Relaxed structures: Cc Ga2Se3(010) on Amm2 BaTiO3(010)

1 cell of Ga2Se3(010) on 2 of BaTiO3(010), with [100] along [10-1]; the film is strained by +4.9% and +2.2% in the plane and −1.8% along its normal. The learned potential PET-MAD placed the film on the substrate, for up to three pairs of terminations. DFT then relaxed up to 6 Å on each side of the interface, with the rest of the substrate held and the rest of the film rigid, and the same atoms of each slab alone.

The interface (14 Ba, 16 Ga, 42 O, 24 Se and 14 Ti atoms), relaxed in r2SCAN+rVV10:
110
Lattice="3.9716 5.6833 0 -3.9716 5.6833 0 0 0 56" pbc="T T F"
O -1.988 7.101 7.192
O 1.984 7.101 7.192
Ba 0.003 0.006 8.252
O -0.005 3.015 8.349
Ba 0.003 5.689 8.252
O -0.005 8.698 8.349
Ti -1.976 8.311 8.435
Ti 1.995 8.311 8.435
O -1.989 4.432 9.735
O 1.982 4.432 9.735
O -1.985 7.196 9.855
O 1.986 7.196 9.855
O -0.003 0.065 11.184
Ba 0.003 2.854 11.235
Ti -1.98 5.599 11.181
Ti 1.992 5.599 11.181
O -0.003 5.748 11.184
Ba 0.003 8.537 11.235
O -1.986 4.355 12.598
O 1.986 4.354 12.598
O -1.986 7.196 12.645
O 1.986 7.196 12.645
Ba 0 0.008 14.039
O 0 2.919 14.039
Ba 0 5.691 14.039
Ti -1.986 8.466 14.039
Ti 1.986 8.466 14.039
O 0 8.603 14.039
O -1.986 7.196 15.432
O 1.986 7.196 15.432
O -1.986 4.355 15.479
O 1.986 4.354 15.479
O 0 0.078 16.873
Ba 0 2.849 16.873
Ti -1.986 5.625 16.873
Ti 1.986 5.625 16.873
O 0 5.761 16.873
Ba 0 8.532 16.873
O -1.986 4.355 18.267
O 1.986 4.354 18.267
O -1.986 7.196 18.313
O 1.986 7.196 18.313
Ba 0 0.008 19.707
O 0 2.919 19.707
Ba 0 5.691 19.707
Ti -1.986 8.466 19.707
Ti 1.986 8.466 19.707
O 0 8.603 19.707
O -1.985 7.208 21.091
O 1.996 7.208 21.091
O -1.983 4.359 21.173
O 1.998 4.357 21.168
Ba -0.01 2.853 22.512
O 0.037 5.766 22.536
Ba -0.009 8.56 22.506
O 0.035 0.089 22.571
Ti -2.051 5.626 22.569
Ti 1.927 5.621 22.563
O -1.937 7.204 23.929
O 1.96 7.201 23.936
O -1.947 4.409 23.992
O 1.965 4.406 23.985
Ti 1.956 8.446 25.25
O 0.005 8.909 25.235
O 0.005 2.849 25.339
Ti -1.947 8.447 25.254
Ba 0.005 5.573 25.458
Ba 0.01 0.154 25.743
O -1.508 7.33 26.619
O 1.507 7.355 26.629
Ga -0.007 8.271 27.588
Se 2.033 4.228 27.791
Se -1.999 4.202 27.857
Se -0.019 1.529 29.516
Ga -1.999 5.765 29.633
Ga 1.997 5.658 29.702
Se 0.017 7.145 29.752
Ga 0.151 3.039 31.497
Se -2.024 4.284 31.589
Se 2.113 4.305 31.623
Se -0.036 1.448 33.38
Se 0.113 7.162 33.409
Ga -1.848 5.865 33.471
Se 1.967 4.372 35.243
Ga -0.021 8.556 35.3
Ga -0.022 2.868 35.387
Se -2.002 4.374 35.446
Ga 2.122 5.865 37.218
Se 0.113 1.477 37.279
Se -0.036 7.137 37.306
Se -1.873 4.321 39.137
Se 1.95 4.29 39.108
Ga 0.138 8.706 39.198
Se -0.019 1.531 40.971
Ga -2.007 5.714 41.027
Ga 1.964 5.709 41.115
Se -0.016 7.216 41.173
Ga 0.136 3.023 42.946
Se -2.021 4.295 43.033
Se 2.098 4.319 43.006
Se -0.037 1.443 44.827
Se 0.079 7.187 44.841
Ga -1.847 5.846 44.95
Se 1.956 4.299 46.702
Ga -0.051 2.878 46.821
Ga -0.025 8.469 46.821
Se -2.02 4.351 46.919
Ga 1.92 6.185 48.204
Se 0.045 1.401 48.67
Se -0.06 7.198 48.84

The strained slab of Cc Ga2Se3(010) alone (16 Ga and 24 Se atoms), relaxed in r2SCAN+rVV10:
40
Lattice="3.9716 5.6833 0 -3.9716 5.6833 0 0 0 34.56" pbc="T T F"
Se 1.925 4.375 6.648
Se -1.94 4.266 6.816
Ga -0.064 9.048 7.282
Se -0.032 1.528 8.569
Ga 1.961 5.648 8.665
Ga -2.035 5.741 8.667
Se -0.028 7.164 8.785
Ga 0.14 3.027 10.537
Se 2.066 4.367 10.645
Se -2.021 4.31 10.661
Se -0.035 1.472 12.452
Ga -1.848 5.888 12.543
Se 0.114 7.186 12.482
Se 1.967 4.396 14.315
Ga -0.02 8.579 14.372
Ga -0.022 2.891 14.46
Se -2.001 4.398 14.518
Ga 2.122 5.889 16.29
Se 0.113 1.501 16.351
Se -0.035 7.16 16.378
Se -1.872 4.344 18.209
Se 1.951 4.314 18.18
Ga 0.138 8.73 18.271
Se -0.019 1.554 20.043
Ga -2.006 5.738 20.099
Ga 1.964 5.733 20.187
Se -0.015 7.239 20.246
Ga 0.136 3.047 22.018
Se -2.021 4.319 22.105
Se 2.099 4.342 22.078
Se -0.037 1.467 23.899
Se 0.08 7.211 23.913
Ga -1.846 5.87 24.023
Se 1.956 4.323 25.774
Ga -0.051 2.901 25.893
Ga -0.025 8.493 25.893
Se -2.019 4.375 25.991
Ga 1.921 6.208 27.276
Se 0.045 1.425 27.742
Se -0.06 7.222 27.912
